Relaxed structures: amorphous SiO2/HfO2 with an oxide layer of 50% Ge and 50% Sn

Each slab has the added oxide between SiO2 below and HfO2 above. Learned potentials melted, quenched and relaxed it. DFT then relaxed only its middle, for up to 12 steps.

A slab (Ge4Hf24O112Si24Sn4), relaxed in r2SCAN:
168
Lattice="10.5 0 0 0 10.5 0 0 0 29" pbc="T T F"
O 4.976 3.59 5.217
O 7.311 4.863 5.268
O 5.118 6.359 5.277
O 6.064 8.851 5.329
O 5.819 0.955 5.418
O 8.28 0.032 5.549
O 8.697 2.614 5.523
O 0.345 1.408 5.595
O 3.318 1.573 5.695
Si 5.746 4.946 5.733
O 3.46 8.271 5.932
Si 4.845 2.131 5.968
O 9.864 5.05 6.026
Si 5.002 7.804 6.006
Si 6.719 10.214 5.954
Si 9.296 1.217 6.099
Si 8.514 4.124 6.08
Si 1.825 1.175 6.273
O 1.703 10.051 6.278
O 1.164 7.209 6.484
Si 2.095 8.552 6.758
Si 0.31 5.913 7.058
O 5.679 4.941 7.366
O 5.481 2.404 7.479
O 1.847 2.175 7.561
O 7.958 3.794 7.577
O 5.318 7.782 7.606
O 6.62 9.999 7.591
O 9.252 0.925 7.728
O 1.253 4.799 7.79
Si 6.4 3.652 8.05
O 9.771 6.56 8.083
O 2.117 8.838 8.357
Si 1.799 3.466 8.539
Si 5.643 9.071 8.54
O 8.858 8.914 8.757
O 4.357 10.012 8.858
Si 8.9 0.023 9.015
Si 9.274 7.45 9.328
Si 2.874 9.843 9.43
O 3.06 3.645 9.538
O 2.155 0.766 9.628
O 0.646 2.882 9.621
O 6.42 3.614 9.611
O 10.188 0.26 9.948
O 7.633 0.58 9.867
O 8.069 6.503 9.856
O 6.127 8.475 9.965
Si 0.8 1.391 10.248
O 10.3 7.709 10.603
O 3.083 9.422 10.947
Si 3.052 4.058 11.149
O 1.828 5.188 11.134
Si 6.052 3.642 11.166
O 4.626 4.375 11.335
Si 7.264 0.796 11.441
Si 7.964 5.947 11.379
O 6.24 2.062 11.588
O 9.405 5.129 11.551
Si 6.2 8.418 11.601
O 7.029 4.733 11.813
O 0.706 1.455 11.868
O 6.622 9.928 12.016
O 7.323 7.307 12.087
O 1.953 7.649 12.147
Si 0.381 8.049 12.097
Ge 0.472 5.338 12.223
O 8.626 1.05 12.281
O 4.762 8.039 12.294
Si 3.236 8.653 12.346
O 2.789 3.172 12.479
O 10.425 9.495 12.622
Si 10.119 0.63 12.743
O 10.38 6.854 13.134
O 0.959 4.634 13.74
O 2.864 9.433 13.686
O 6.503 3.101 13.963
O 5.09 0.186 14.32
O 10.314 0.948 14.309
Sn 2.841 3.948 14.364
O 4.074 5.482 14.371
Ge 5.451 1.843 14.603
O 3.863 2.44 15.11
O 9.105 4.601 15.143
O 8.711 9.278 15.11
Hf 0.117 5.799 15.343
Sn 0.065 9.856 15.461
Hf 3.674 9.892 15.485
Sn 7.667 3.376 15.619
O 6.778 7.427 15.6
Sn 5.095 6.425 15.735
O 0.648 7.868 15.732
O 6.657 1.555 15.901
O 1.713 4.683 16.007
O 3.995 8.045 15.952
O 1.827 0.161 16.099
O 6.419 4.766 16.302
Ge 7.82 8.532 16.391
O 4.617 0.028 17.363
O 10.357 5.835 17.407
O 10.255 9.983 17.54
O 7.944 2.713 17.568
O 8.95 7.794 17.572
O 7.297 9.731 17.587
O 2.496 2.642 17.719
O 4.838 5.875 17.681
O 0.067 2.628 17.759
Hf 0.799 7.912 17.815
Hf 6.435 1.102 17.908
O 5.324 2.916 17.925
Hf 1.321 0.932 18.079
Hf 1.242 4.343 18.057
Ge 6.047 4.548 18.084
O 2.122 6.499 18.275
O 2.185 9.288 18.359
O 7.562 4.979 18.853
Hf 9.177 2.59 19.193
Hf 8.88 6.383 19.237
Hf 8.784 9.549 19.206
Hf 3.925 9.83 19.188
Hf 3.776 2.695 19.274
Hf 3.743 6.184 19.344
O 7.884 0.927 19.369
O 2.674 0.965 19.574
O 2.605 4.385 19.553
O 5.212 0.974 19.689
O 10.423 0.968 19.693
O 5.114 4.547 19.745
O 10.231 4.457 19.654
O 4.647 7.989 19.66
O 10.402 7.976 19.65
O 7.775 7.941 19.788
O 3.947 2.73 21.374
O 9.198 2.726 21.373
O 3.949 6.223 21.369
O 9.196 6.228 21.369
O 3.946 9.739 21.366
O 9.195 9.738 21.365
O 1.222 2.728 21.573
O 6.472 2.724 21.563
O 1.219 6.225 21.566
O 6.47 6.221 21.57
O 1.22 9.729 21.563
O 6.469 9.724 21.566
Hf 0.103 0.978 21.858
Hf 5.353 0.975 21.855
Hf 0.106 4.474 21.861
Hf 5.354 4.471 21.86
Hf 0.107 7.978 21.853
Hf 5.359 7.973 21.856
Hf 2.69 2.726 22.96
Hf 7.937 2.722 22.956
Hf 2.692 6.225 22.952
Hf 7.942 6.222 22.954
Hf 2.691 9.729 22.95
Hf 7.942 9.726 22.952
O 3.98 0.978 23.328
O 9.229 0.974 23.33
O 3.982 4.476 23.332
O 9.229 4.477 23.329
O 3.983 7.979 23.322
O 9.234 7.979 23.322
O 1.538 0.975 23.384
O 6.786 0.975 23.381
O 1.541 4.479 23.387
O 6.789 4.47 23.385
O 1.544 7.977 23.375
O 6.795 7.973 23.381

A slab (Ge4Hf24O112Si24Sn4), relaxed in r2SCAN:
168
Lattice="10.5 0 0 0 10.5 0 0 0 30" pbc="T T F"
O 4.485 0.013 5.165
O 4.401 7.62 5.227
O 4.502 2.638 5.711
O 2.312 8.982 5.805
Si 3.951 9.093 5.764
O 3.802 5.15 5.907
Si 5.057 1.201 6.162
O 6.688 1.162 6.327
O 2.048 3.235 6.539
Si 4.222 6.594 6.508
Si 3.596 3.694 6.555
O 0.42 6.954 6.942
Si 1.615 8.083 7.014
O 8.996 0.065 7.214
O 10.227 4.294 7.164
O 4.698 9.013 7.227
O 5.656 6.439 7.25
O 8.428 6.353 7.44
O 2.917 7.122 7.423
Si 7.608 0.792 7.643
Si 0.862 3.185 7.639
O 4.47 0.941 7.679
Si 9.959 5.845 7.681
O 0.477 1.61 7.822
O 0.916 9.347 7.815
Si 10.395 0.1 8.076
O 4.059 3.789 8.103
Si 6.963 6.134 8.143
O 6.933 4.547 8.433
Si 5.059 10.08 8.375
O 8.03 2.126 8.514
O 6.671 10.283 8.542
O 1.39 3.783 9.066
O 0.011 6.032 9.223
Si 7.896 3.539 9.306
O 6.992 6.977 9.492
Si 3.628 4.159 9.642
O 9.982 10.305 9.624
O 4.488 9.698 9.832
O 9.417 3.724 9.857
Si 1.143 5.143 9.942
O 2.725 5.532 9.874
O 1.782 0.528 10.416
O 4.972 4.593 10.44
O 3.082 2.871 10.482
Si 0.583 9.995 10.782
O 7.324 3.708 10.856
O 1.219 8.502 10.944
Si 7.016 7.469 11.023
O 7.777 8.895 11.02
Si 2.163 1.835 11.302
O 5.408 2.189 11.432
O 5.471 7.767 11.419
Si 4.724 9.165 11.354
Si 5.834 3.745 11.493
O 0.796 4.948 11.55
Hf 9.464 3.151 11.808
O 8.291 1.591 11.931
O 0.776 2.397 11.896
O 7.541 6.345 12.037
O 3.378 9.059 12.182
O 5.533 10.309 12.24
O 10.34 10.261 12.19
Si 2.045 8.194 12.324
Sn 8.37 10.215 12.28
O 3.152 1.231 12.449
Si 4.751 1.218 12.508
O 2.5 6.666 12.454
O 9.857 7.683 12.769
Si 1.781 5.287 12.873
O 5.821 4.256 13.005
O 2.886 4.143 13.223
O 9.138 4.313 13.456
Sn 8.746 6.263 13.59
O 1.381 8.757 13.728
O 5.009 1.763 14.015
O 0.86 5.581 14.143
Si 10.193 8.644 14.115
O 8.509 9.396 14.082
Sn 4.46 4.125 14.413
O 7.835 2.264 14.613
O 7.541 5.45 15.131
O 4.697 5.933 15.126
Ge 6.319 1.752 15.201
O 9.694 7.351 15.184
O 10.459 9.77 15.365
O 0.013 2.822 15.485
O 2.244 1.47 15.577
Sn 8.774 3.702 15.601
O 3.938 9.371 15.604
Hf 2.073 9.932 15.714
O 6.581 0.172 15.846
O 5.525 3.175 15.958
Ge 6.192 6.276 16.003
Hf 0.795 6.125 16.063
O 6.621 7.944 16.097
Si 1.426 2.706 16.227
O 2.096 4.289 16.218
O 1.599 7.929 16.26
Hf 8.566 9.679 16.294
O 9.671 5.113 16.906
Hf 5.306 9.419 16.988
O 9.037 0.868 17.061
O 7.795 3.303 17.399
O 5.846 5.502 17.549
O 1.966 10.084 17.769
O 1.469 2.515 17.857
O 9.645 8.512 17.877
O 4.584 0.425 17.975
O 3.9 3.03 18.004
O 1.59 6.262 18.04
O 7.334 9.626 18.068
Hf 5.833 3.468 18.162
Hf 1.116 8.309 18.329
Hf 2.486 4.484 18.368
O 4.84 8.132 18.633
Hf 8.679 4.921 18.768
Hf 3.02 1.303 18.86
Hf 8.366 1.33 18.851
O 7.686 6.848 18.872
Ge 8.315 8.588 19.21
O 6.533 1.984 19.396
O 9.379 2.882 19.643
O 4.038 5.2 19.607
O 6.783 4.531 19.682
Hf 5.799 6.357 19.741
O 10.064 5.691 19.76
O 9.096 10.272 19.892
O 1.627 3.941 20.023
O 1.192 8.504 20.223
Ge 4.845 9.006 20.196
O 1.585 1.132 20.388
O 4.03 2.483 20.516
O 6.609 8.645 20.483
O 3.905 10.422 20.472
O 9.186 7.947 20.73
Hf 0.355 2.665 21.133
O 4.134 7.755 21.206
Hf 5.817 2.432 21.528
Hf 3.125 4.335 21.453
Hf 0.04 6.225 21.626
O 6.468 6.346 21.641
Hf 10.427 9.628 21.567
O 6.588 0.598 21.767
O 2.043 5.968 21.912
Hf 2.946 0.877 22.147
O 10.136 4.302 22.193
Hf 7.809 7.92 22.228
O 10.095 1.134 22.289
O 2.194 2.805 22.319
O 4.828 4.429 22.421
O 7.616 3.009 22.485
O 1.661 9.932 22.45
O 0.574 7.843 22.698
Hf 2.666 8.001 22.702
O 8.751 9.6 22.846
O 8.872 6.342 22.934
O 4.663 1.62 22.971
Hf 8.384 1.258 23.405
Hf 5.47 6.142 23.444
O 3.783 9.733 23.402
Hf 5.702 10.185 23.384
Hf 8.508 4.385 23.619
O 6.268 8.213 23.554
O 3.716 6.874 23.946
O 6.854 5.144 24.418
O 9.107 2.729 24.524
O 6.942 0.566 24.575

A slab (Ge4Hf24O112Si24Sn4), relaxed in r2SCAN:
168
Lattice="10.5 0 0 0 10.5 0 0 0 29" pbc="T T F"
O 0.985 2.749 5.17
O 1.237 5.369 5.296
O 4.037 5.784 5.367
O 2.121 0.061 5.544
O 10.129 0.573 5.544
O 2.299 7.861 5.521
O 9.185 4.072 5.752
Si 2.515 6.272 5.844
O 8.583 8.67 5.849
Si 1.067 1.28 5.879
O 7.373 2.01 5.932
Si 0.334 4.105 5.867
O 6.572 4.59 5.855
O 6.233 7.219 5.915
Si 5.492 5.781 6.181
Si 7.741 3.559 6.383
Si 1.964 9.177 6.419
O 6.373 9.893 6.388
Si 7.108 8.425 6.548
Si 9.562 9.841 6.457
Si 7.122 0.737 6.947
O 0.416 9.106 6.969
O 1.441 1.63 7.448
O 8.574 0.166 7.474
O 0.587 4.054 7.468
O 2.531 6.176 7.462
O 5.068 5.57 7.742
O 2.905 9.26 7.745
O 7.752 3.458 8.039
O 3.155 3.699 8.012
O 7.347 8.009 8.107
O 6.284 1.317 8.203
Si 1.657 3.068 8.184
Si 3.575 5.255 8.296
Si 6.92 2.564 9.072
Si 2.709 8.788 9.317
O 1.425 7.791 9.525
Si 7.946 8.493 9.55
O 1.245 2.752 9.706
O 4.126 8.053 9.685
O 8.556 9.958 9.783
O 6.019 3.629 9.888
O 3.487 5.298 9.941
O 9.207 7.548 9.866
O 7.963 2.002 10.136
O 6.115 6.299 10.051
O 2.471 10.043 10.314
Si 0.198 7.404 10.533
O 6.653 8.66 10.515
Si 5.403 7.661 10.602
Si 8.498 0.658 10.815
Si 6.559 4.922 10.764
O 0.194 5.786 10.8
Si 0.555 2.192 11.039
O 10.066 0.914 11.113
O 8.131 4.892 11.075
Ge 3.882 4.846 11.601
Si 9.648 4.887 11.648
O 10.183 3.37 11.677
O 0.357 8.242 11.899
O 4.69 0.172 11.964
O 1.754 1.749 12.048
O 7.489 0.402 12.074
O 5.604 4.916 12.066
O 5.002 7.633 12.162
Sn 2.754 10.298 12.231
O 3.683 3.255 12.257
O 3.019 6.001 12.558
Si 6.026 0.575 12.762
O 9.668 5.358 13.186
Si 3.847 7.234 13.248
O 5.855 2.081 13.342
O 2.824 8.521 13.267
Si 4.444 2.838 13.654
O 1.285 10.463 13.669
O 8.887 8.492 13.788
Hf 0.464 8.52 13.881
O 1.354 4 14.022
Sn 1.49 2.028 14.078
O 6.126 10.072 14.086
O 3.452 1.652 14.291
Si 0.347 5.238 14.314
O 0.988 6.715 14.471
O 4.554 4.003 14.709
O 4.508 6.846 14.666
Ge 7.741 9.381 14.678
O 8.386 0.449 15.152
O 7.164 5.201 15.503
O 0.291 1.858 15.622
O 10.091 4.909 15.709
Sn 5.229 5.438 15.871
O 0.058 9.303 15.867
O 6.829 8.751 16.033
Ge 9.878 0.404 16.074
O 3.634 9.082 16.132
Hf 5.122 10.161 16.105
Ge 8.565 5.078 16.476
O 4.836 1.246 17.421
O 4.86 4.24 17.465
O 9.489 1.088 17.642
O 8.627 6.466 17.63
O 5.375 6.714 17.561
O 8.838 3.848 17.702
O 1.853 4.047 17.752
O 1.835 6.869 17.823
O 1.911 1.585 17.88
O 8.827 9.08 17.926
O 1.762 9.344 17.928
O 5.403 9.307 17.923
Sn 3.533 2.845 18.113
Hf 0.186 2.861 18.112
Hf 7.085 8.103 18.132
Hf 3.459 8.236 18.07
Hf 0.153 8.2 18.195
Hf 5.276 5.404 19.319
Hf 1.823 5.483 19.299
Hf 1.844 0.239 19.391
Hf 8.766 0.177 19.392
Hf 5.411 0.353 19.372
Hf 8.657 5.265 19.438
O 0.052 4.357 19.512
O 6.938 4.36 19.537
O 3.565 4.319 19.632
O 7.072 9.515 19.622
O 3.598 9.639 19.557
O 7.11 1.494 19.742
O 0.037 6.891 19.742
O 3.646 6.888 19.718
O 7.098 6.864 19.749
O 0.069 9.619 19.67
O 0.086 1.701 19.8
O 3.702 1.655 19.799
O 8.843 0.499 21.448
O 1.833 0.496 21.455
O 5.342 0.499 21.452
O 1.831 5.748 21.456
O 5.34 5.753 21.452
O 8.838 5.752 21.459
O 5.339 3.024 21.645
O 8.837 3.026 21.646
O 5.345 8.276 21.643
O 1.836 3.02 21.654
O 1.846 8.273 21.651
O 8.848 8.274 21.651
Hf 0.085 1.906 21.938
Hf 3.588 1.908 21.94
Hf 7.09 1.908 21.933
Hf 0.095 7.157 21.945
Hf 3.595 7.159 21.938
Hf 7.095 7.159 21.939
Hf 1.837 4.491 23.04
Hf 5.34 4.493 23.034
Hf 8.837 4.492 23.039
Hf 1.846 9.742 23.04
Hf 5.348 9.741 23.035
Hf 8.848 9.744 23.035
O 0.089 0.531 23.409
O 3.591 0.533 23.408
O 7.099 0.533 23.403
O 0.089 5.781 23.416
O 3.587 5.783 23.406
O 7.086 5.785 23.412
O 0.083 3.34 23.466
O 3.591 3.344 23.465
O 7.087 3.342 23.462
O 0.1 8.589 23.472
O 3.601 8.591 23.466
O 7.094 8.592 23.464

A slab (Ge4Hf24O112Si24Sn4), relaxed in r2SCAN:
168
Lattice="10.5 0 0 0 10.5 0 0 0 29" pbc="T T F"
O 3.092 10.142 5.334
O 5.09 1.649 5.351
O 2.459 2.173 5.367
O 7.808 2.2 5.616
O 2.63 7.328 5.641
Si 3.602 1.123 5.836
O 10.441 2.784 5.931
O 6.095 4.151 5.878
O 2.141 4.635 6.024
O 9.418 0.23 6.094
Si 6.279 2.517 6.068
O 0.182 6.115 6.086
Si 3.26 8.761 6.184
Si 1.507 3.139 6.263
Si 9.194 1.832 6.392
Si 1.749 6.162 6.417
O 4.846 8.746 6.407
O 8.343 5.433 6.523
O 9.32 8.074 6.651
O 6.265 6.781 6.823
Si 6.777 5.261 6.868
O 7.219 9.412 6.946
Si 9.443 6.507 7.022
Si 8.832 9.543 7.047
Si 6.088 8.315 7.313
O 3.617 1.126 7.467
O 6.202 2.205 7.667
O 2.619 8.9 7.662
O 1.699 2.822 7.858
O 8.988 1.961 8.017
O 1.749 6.509 8.024
O 6.53 4.688 8.368
Si 3.077 2.262 8.494
O 9.324 9.931 8.546
O 4.138 3.494 8.594
Si 5.746 3.326 8.745
O 9.465 6.393 8.654
Si 2.61 7.685 8.736
O 5.972 8.357 8.946
O 3.969 6.852 9.05
Si 9.21 0.91 9.229
O 3.011 1.754 10.027
Si 5.202 7.312 9.981
O 10.473 1.424 10.113
O 2.085 8.296 10.121
O 7.953 0.827 10.239
Si 9.268 6.169 10.242
O 6.138 3.285 10.306
O 8.304 4.88 10.484
O 6.005 6.056 10.558
Si 6.767 4.665 10.928
O 0.157 5.789 10.968
O 8.662 7.443 11.056
O 4.48 7.959 11.283
Si 3.007 8.631 11.419
O 3.373 10.169 11.504
Si 3.036 1.222 11.553
Si 0.108 1.855 11.691
Si 7.966 0.576 11.841
O 0.02 3.421 12.012
O 1.573 1.407 12.178
O 7.772 9.537 12.238
O 9.379 1.115 12.441
O 6.73 1.408 12.412
Si 0.161 4.975 12.387
O 6.639 4.367 12.507
Si 8.429 8.094 12.544
O 4.132 1.805 12.617
O 2.075 8.222 12.675
O 1.66 5.328 12.975
Si 5.506 1.49 13.431
O 9.443 5.443 13.377
O 7.349 7.269 13.479
O 9.722 8.214 13.515
Ge 2.143 6.841 13.706
Sn 7.407 5.349 13.958
O 3.814 7.056 14.196
O 5.539 0.132 14.397
O 5.831 2.613 14.556
O 0.792 1.027 14.794
O 5.69 5.218 15.135
O 1.096 6.792 15.129
Hf 9.551 7.215 15.249
O 0.248 3.911 15.383
O 8.497 1.518 15.618
Ge 4.416 6.316 15.635
Sn 2.335 0.319 15.681
O 8.251 5.664 15.722
Sn 6.787 0.616 15.884
O 3.296 4.933 15.857
O 2.634 8.978 16.026
O 3.335 1.968 16.06
Hf 10.327 2.159 16.077
Hf 4.997 3.42 16.198
O 8.914 8.643 16.395
Sn 1.379 5.158 16.491
O 4.707 7.228 17.099
O 5.837 1.722 17.206
O 10.163 6.155 17.216
O 6.675 9.786 17.409
O 1.14 0.722 17.462
O 6.45 4.219 17.503
O 1.31 3.395 17.644
O 9.103 3.152 17.841
Hf 8.229 5.243 17.841
O 2.016 6.78 17.768
Hf 3.188 8.457 17.913
O 3.978 3.609 17.963
O 7.498 7.112 18.037
O 3.761 10.482 17.965
O 9.009 0.2 18.141
Ge 8.2 8.854 18.062
Hf 3.019 1.899 18.227
Ge 8.486 1.758 18.747
O 9.804 8.577 19.001
Hf 5.526 0.055 19.132
Hf 0.529 6.845 19.175
Hf 5.469 3.776 19.331
Hf 5.829 6.986 19.292
Hf 0.36 10.464 19.257
Hf 0.332 3.632 19.413
O 9.644 5.271 19.411
O 4.635 8.632 19.366
O 1.77 8.842 19.504
O 4.527 1.796 19.631
O 4.587 5.522 19.559
O 7.028 1.782 19.65
O 7.109 5.182 19.724
O 7.17 8.994 19.687
O 1.75 1.75 19.77
O 1.637 5.184 19.794
O 9.815 1.785 19.89
O 0.684 0.036 21.377
O 5.933 0.031 21.389
O 0.679 3.531 21.378
O 5.929 3.525 21.391
O 0.681 7.033 21.379
O 5.93 7.021 21.39
O 3.213 0.03 21.573
O 8.461 0.028 21.582
O 3.209 3.534 21.575
O 8.456 3.526 21.591
O 3.211 7.033 21.575
O 8.459 7.028 21.586
Hf 2.095 1.782 21.856
Hf 7.345 1.776 21.877
Hf 2.094 5.283 21.859
Hf 7.345 5.277 21.877
Hf 2.096 8.783 21.859
Hf 7.348 8.778 21.873
Hf 4.679 0.029 22.97
Hf 9.937 0.029 22.968
Hf 4.678 3.53 22.971
Hf 9.936 3.527 22.969
Hf 4.678 7.029 22.971
Hf 9.935 7.029 22.969
O 0.732 1.782 23.335
O 5.974 1.776 23.35
O 0.731 5.28 23.335
O 5.975 5.274 23.35
O 0.73 8.784 23.334
O 5.974 8.778 23.34
O 3.532 1.781 23.386
O 8.789 1.776 23.402
O 3.532 5.283 23.39
O 8.79 5.28 23.399
O 3.531 8.781 23.393
O 8.788 8.78 23.399

A slab (Ge4Hf24O112Si24Sn4), relaxed in r2SCAN:
168
Lattice="10.5 0 0 0 10.5 0 0 0 29" pbc="T T F"
O 4.387 8.602 5.131
O 2.157 7.042 5.271
O 7.006 9.18 5.296
O 1.742 9.541 5.349
O 4.971 0.527 5.542
O 9.665 8.575 5.559
Si 2.89 8.423 5.707
Si 5.517 9.542 5.848
O 5.868 2.868 5.986
O 2.182 4.626 6.011
O 10.315 5.756 5.951
O 10.125 0.453 6.079
O 7.888 6.806 6.055
Si 8.16 8.385 6.13
O 8.047 4.34 6.155
Si 1.388 6 6.248
Si 0.329 9.527 6.169
O 3.144 2.26 6.294
Si 4.702 1.822 6.453
O 0.4 2.81 6.47
Si 8.85 5.644 6.62
Si 1.938 3.24 6.774
Si 7.188 3.207 6.878
O 8.286 2.009 7.033
Si 9.874 1.693 7.051
O 3.113 8.473 7.324
O 5.635 9.435 7.461
O 8.072 8.752 7.724
O 0.643 9.047 7.707
O 1.496 6.551 7.78
O 4.987 1.571 8.045
O 8.966 5.626 8.243
Si 1.843 8.073 8.248
O 6.578 3.609 8.347
O 1.97 3.516 8.359
O 10.328 1.296 8.536
Si 6.776 9.222 8.588
Si 5.457 2.704 9.119
O 7.183 0.122 9.258
O 4.199 3.57 9.603
O 2.281 8.282 9.745
Si 2.645 3.168 9.767
Si 9.172 5.353 9.835
O 6.453 8.197 9.799
Si 0.656 1.186 9.935
O 2.258 1.584 9.913
O 0.265 5.646 9.95
O 8.685 3.869 10.257
O 5.927 2.009 10.492
O 0.467 10.245 10.633
Si 6.92 0.766 10.71
O 0.099 2.342 10.896
O 2.12 4.108 10.968
O 8.377 6.236 11.025
Si 1.273 5.439 11.197
Si 2.875 8.094 11.227
O 8.268 1.366 11.291
Si 5.953 8.535 11.304
Si 9.118 2.749 11.37
O 4.464 7.991 11.365
O 2.346 6.602 11.61
O 6.263 10.083 11.624
O 2.5 9.393 12.094
Si 0.917 9.835 12.16
O 0.177 5.587 12.387
O 0.342 8.295 12.375
O 6.692 7.556 12.467
Si 7.883 6.376 12.553
O 9.167 3.25 12.863
O 0.533 0.481 13.163
Si 0.259 6.951 13.258
O 9.053 7.163 13.544
O 7.225 5.398 13.634
O 1.317 3.281 13.939
Sn 10.239 2.064 14.146
O 5.201 9.151 14.172
Sn 5.613 7.303 14.45
O 8.391 1.364 14.523
O 1.105 6.393 14.502
O 7.654 9.142 14.93
Ge 1.103 4.629 15.034
O 10.36 9.04 15.002
Ge 8.936 8.026 15.171
O 9.93 4.093 15.537
O 2.482 9.963 15.503
O 3.822 7.416 15.594
Ge 7.812 0.245 15.663
Hf 7.997 4.843 15.747
O 0.2 1.157 15.928
O 2.62 4.641 15.882
O 6.904 6.788 15.922
O 9.481 6.677 16.039
Hf 4.348 9.598 16.006
O 6.148 0.601 16.14
O 6.757 3.47 16.181
Ge 0.885 9.975 16.155
Sn 3.081 6.143 17.089
O 8.631 0.196 17.254
O 0.754 8.692 17.475
O 4.088 0.31 17.608
O 5.015 5.702 17.557
O 5.171 8.526 17.581
Sn 6.413 2.044 17.657
O 8.112 5.49 17.675
O 1.143 5.982 17.669
O 1.381 0.498 17.878
O 4.623 2.913 17.916
O 1.26 3.055 17.91
O 8.218 8.188 17.914
Hf 10.114 1.74 18.027
O 8.352 2.728 17.959
Hf 6.516 7.016 18.105
Hf 9.965 7.029 18.058
Hf 2.927 1.82 18.361
O 6.491 0.418 18.989
O 3.058 5.53 19.097
Hf 8.182 9.742 19.216
Hf 8.252 4.288 19.348
Hf 1.225 4.524 19.308
Hf 4.821 4.464 19.303
Hf 4.674 9.689 19.292
Hf 1.29 9.598 19.363
O 9.909 0.352 19.463
O 9.927 5.586 19.484
O 6.522 5.648 19.609
O 2.991 8.448 19.635
O 6.493 3.108 19.68
O 10.104 8.305 19.749
O 3.045 0.5 19.84
O 10.042 3.089 19.773
O 6.449 8.405 19.772
O 2.979 3.203 19.86
O 1.253 4.275 21.432
O 4.753 4.276 21.434
O 8.255 4.272 21.433
O 1.261 9.526 21.428
O 4.76 9.521 21.429
O 8.255 9.524 21.431
O 1.254 1.75 21.626
O 4.756 1.748 21.62
O 8.252 1.747 21.624
O 1.25 6.998 21.627
O 4.754 6.996 21.63
O 8.258 6.994 21.621
Hf 3.005 2.865 21.912
Hf 6.503 2.867 21.915
Hf 10.002 2.865 21.915
Hf 3.003 8.112 21.912
Hf 6.507 8.113 21.913
Hf 10.004 8.114 21.912
Hf 1.256 0.277 23.013
Hf 4.757 0.277 23.011
Hf 8.253 0.279 23.015
Hf 1.249 5.527 23.018
Hf 4.751 5.526 23.02
Hf 8.254 5.528 23.017
O 3.008 1.423 23.436
O 6.502 1.428 23.442
O 10.002 1.427 23.442
O 3.002 4.231 23.388
O 6.501 4.234 23.389
O 10.002 4.235 23.388
O 2.998 6.673 23.442
O 6.507 6.676 23.44
O 10 6.679 23.447
O 3.008 9.481 23.384
O 6.508 9.484 23.386
O 10.008 9.488 23.38
